Relaxed surfaces of I (Cmce)

Miller indices refer to the conventional cell with roughly a = 7.1 Å, b = 4.7 Å, c = 9.8 Å. A slab's termination, or an adsorbate's site, needn't be the most stable one. Unless it was free, the lattice is the bulk crystal's, which may come from another functional.

A (110) slab (I16), relaxed in r2SCAN+rVV10 with the first 6 atoms held:
16
Lattice="4.3155 0 0 0 9.7567 0 0 0 29.0569" pbc="T T F"
I 0.86 1.178 12.257
I 1.28 6.056 12.936
I 2.056 3.701 14.189
I 2.477 8.579 14.868
I 3.253 1.178 16.121
I 3.673 6.056 16.8
I 1.976 8.813 7.274
I 2.859 1.491 8.526
I 2.928 6.288 8.702
I 3.796 3.889 10.019
I 0.066 8.604 11.058
I 0.151 3.725 17.999
I 0.737 8.767 19.038
I 1.605 1.409 20.355
I 1.674 6.37 20.531
I 2.557 3.934 21.783

A (010) slab (I28), relaxed in r2SCAN+rVV10 with the first 12 atoms held:
28
Lattice="7.3373 0 0 0 9.7567 0 0 0 29.3898" pbc="T T F"
I 3.669 6.056 11.685
I 0 8.579 11.685
I 0 1.178 13.16
I 3.669 3.701 13.16
I 0 6.056 13.958
I 3.669 8.579 13.958
I 3.669 1.178 15.432
I 0 3.701 15.432
I 3.669 6.056 16.23
I 0 8.579 16.23
I 0 1.178 17.705
I 3.669 3.701 17.705
I 3.669 5.961 7.257
I 0 8.674 7.257
I 0 1.311 8.712
I 3.669 3.567 8.712
I 0 6.083 9.244
I 3.669 8.552 9.244
I 3.669 1.174 10.731
I 0 3.704 10.731
I 0 6.053 18.658
I 3.669 8.582 18.658
I 3.669 1.205 20.146
I 0 3.673 20.146
I 3.669 6.19 20.677
I 0 8.445 20.677
I 0 1.083 22.132
I 3.669 3.796 22.132

A (100) slab (I16), relaxed in r2SCAN+rVV10 with the first 8 atoms held:
16
Lattice="4.5451 0 0 0 9.7567 0 0 0 25.286" pbc="T T F"
I 3.01 1.178 10.809
I 0.737 3.701 10.809
I 3.808 6.056 10.809
I 1.535 8.579 10.809
I 0.737 1.178 14.477
I 3.01 3.701 14.477
I 1.535 6.056 14.477
I 3.808 8.579 14.477
I 0.73 1.18 7.111
I 3.002 3.698 7.111
I 1.543 6.058 7.111
I 3.816 8.577 7.111
I 3.002 1.18 18.175
I 0.73 3.698 18.175
I 3.816 6.058 18.175
I 1.543 8.577 18.175

A (021) slab (I28), relaxed in r2SCAN+rVV10 with the first 10 atoms held:
28
Lattice="7.3373 0 0 3.6687 10.0178 0 0 0 30.1025" pbc="T T F"
I 7.337 3.488 13.208
I 7.337 8.42 13.537
I 3.669 5.945 13.78
I 7.337 0.859 14.109
I 3.669 2.972 15.421
I 3.669 7.904 15.75
I 7.337 5.429 15.993
I 3.669 0.344 16.323
I 7.337 2.457 17.634
I 7.337 7.389 17.964
I 7.337 7.69 7.312
I 7.337 4.664 8.651
I 7.337 9.631 9.317
I 7.337 2.047 9.53
I 3.669 7.1 9.534
I 3.669 4.119 10.853
I 3.669 9.043 11.517
I 7.337 6.445 11.597
I 3.669 1.48 11.794
I 3.669 4.918 18.255
I 3.669 9.837 18.494
I 3.669 2.072 19.758
I 3.669 6.863 20.258
I 7.337 4.281 20.406
I 7.337 9.47 20.664
I 7.337 1.518 21.931
I 7.337 6.207 22.373
I 3.669 8.925 22.866

A (310) slab (I28), relaxed in r2SCAN+rVV10 with the first 10 atoms held:
28
Lattice="7.742 0 0 0 9.7567 0 0 0 28.9781" pbc="T T F"
I 4.914 1.178 12.146
I 5.617 6.056 12.524
I 6.916 3.701 13.223
I 7.618 8.579 13.601
I 1.175 1.178 14.3
I 1.877 6.056 14.678
I 3.176 3.701 15.377
I 3.879 8.579 15.755
I 5.177 1.178 16.454
I 5.88 6.056 16.832
I 3.49 8.754 7.164
I 4.869 1.455 7.883
I 4.971 6.254 7.96
I 6.36 3.854 8.73
I 7.48 8.704 9.364
I 1.086 1.335 10.048
I 1.352 6.207 10.201
I 2.713 3.806 10.912
I 3.667 8.586 11.468
I 7.127 3.707 17.51
I 0.339 8.684 18.066
I 1.7 1.329 18.777
I 1.966 6.213 18.93
I 3.315 3.826 19.614
I 4.434 8.732 20.248
I 5.823 1.376 21.018
I 5.925 6.333 21.095
I 7.304 3.876 21.814

A (111) slab (I20), relaxed in r2SCAN+rVV10 with the first 8 atoms held:
20
Lattice="4.3155 0 0 -2.3934 10.4939 0 0 0 30.6823" pbc="T T F"
I -0.337 10.147 11.898
I 0.86 7.09 12.765
I 2.477 3.939 14.325
I 3.673 0.882 15.192
I 2.056 8.724 15.49
I -1.062 5.667 16.357
I 0.555 2.516 17.917
I -0.642 9.953 18.784
I 1.935 6.991 7.246
I 3.177 3.751 7.977
I 4.004 1.15 8.289
I -1.488 8.649 9.259
I 0.058 5.367 10.719
I 1.286 2.305 11.609
I 0.128 7.301 19.073
I 1.356 4.239 19.963
I 2.902 0.957 21.423
I 1.726 8.456 22.394
I 2.553 5.856 22.705
I -0.521 2.616 23.436

A (010) slab (I28), relaxed in r2SCAN+rVV10 with the first 12 atoms held:
28
Lattice="7.3373 0 0 0 9.7567 0 0 0 31.6623" pbc="T T F"
I 0 1.178 13.16
I 3.669 3.701 13.16
I 0 6.056 13.958
I 3.669 8.579 13.958
I 3.669 1.178 15.432
I 0 3.701 15.432
I 3.669 6.056 16.23
I 0 8.579 16.23
I 0 1.178 17.705
I 3.669 3.701 17.705
I 0 6.056 18.503
I 3.669 8.579 18.503
I 0 8.777 7.261
I 0 1.446 8.784
I 0 6.25 9.013
I 3.669 8.731 9.634
I 0 3.853 10.571
I 3.669 1.35 11.11
I 3.669 6.063 11.598
I 0 8.593 11.742
I 0 3.715 19.92
I 3.669 1.184 20.064
I 3.669 6.228 20.552
I 0 8.731 21.092
I 3.669 3.852 22.028
I 0 1.371 22.649
I 0 6.324 22.878
I 0 3.898 24.401

A (310) slab (I28), relaxed in r2SCAN+rVV10 with the first 10 atoms held:
28
Lattice="7.742 0 0 0 9.7567 0 0 0 28.6575" pbc="T T F"
I 7.618 8.579 11.826
I 1.175 1.178 12.524
I 1.877 6.056 12.903
I 3.176 3.701 13.601
I 3.879 8.579 13.979
I 5.177 1.178 14.678
I 5.88 6.056 15.056
I 7.178 3.701 15.755
I 0.139 8.579 16.133
I 1.437 1.178 16.832
I 6.829 4.073 7.238
I 7.631 1.386 7.416
I 7.648 8.219 7.439
I 1.726 6.055 8.695
I 2.984 3.609 9.277
I 3.65 8.57 9.6
I 4.902 1.172 10.395
I 5.68 6.051 10.79
I 6.953 3.686 11.468
I 2.102 6.071 17.189
I 3.376 3.705 17.867
I 4.154 8.585 18.262
I 5.406 1.187 19.057
I 6.071 6.148 19.381
I 7.33 3.702 19.962
I 1.408 1.538 21.218
I 1.425 8.371 21.241
I 2.227 5.684 21.42

A (310) slab (I28), relaxed in r2SCAN+rVV10 with the first 10 atoms held:
28
Lattice="7.742 0 0 0 9.7567 0 0 0 28.6575" pbc="T T F"
I 7.618 8.579 11.826
I 1.175 1.178 12.524
I 1.877 6.056 12.903
I 3.176 3.701 13.601
I 3.879 8.579 13.979
I 5.177 1.178 14.678
I 5.88 6.056 15.056
I 7.178 3.701 15.755
I 0.139 8.579 16.133
I 1.437 1.178 16.832
I 6.879 4.044 7.225
I 7.553 1.301 7.41
I 7.45 8.145 7.503
I 1.803 5.991 8.636
I 3.116 3.575 9.313
I 3.507 8.501 9.532
I 4.816 1.101 10.364
I 5.749 6.022 10.815
I 7.026 3.661 11.487
I 2.03 6.096 17.171
I 3.306 3.735 17.842
I 4.24 8.656 18.294
I 5.548 1.255 19.125
I 5.94 6.182 19.345
I 7.253 3.766 20.021
I 1.606 1.612 21.155
I 1.503 8.456 21.247
I 2.177 5.712 21.433

A (100) slab (I24), relaxed in r2SCAN+rVV10 with the first 8 atoms held:
24
Lattice="4.5451 0 0 0 9.7567 0 0 0 32.6233" pbc="T T F"
I 0.737 1.178 14.477
I 3.01 3.701 14.477
I 1.535 6.056 14.477
I 3.808 8.579 14.477
I 3.01 1.178 18.146
I 0.737 3.701 18.146
I 3.808 6.056 18.146
I 1.535 8.579 18.146
I 0.73 1.18 7.117
I 3.003 3.698 7.117
I 1.542 6.058 7.117
I 3.815 8.577 7.117
I 3.003 1.178 10.805
I 0.731 3.7 10.805
I 3.815 6.057 10.805
I 1.542 8.578 10.805
I 0.731 1.178 21.818
I 3.003 3.7 21.818
I 1.542 6.057 21.818
I 3.815 8.578 21.818
I 3.003 1.18 25.507
I 0.73 3.698 25.507
I 3.815 6.058 25.507
I 1.542 8.577 25.507
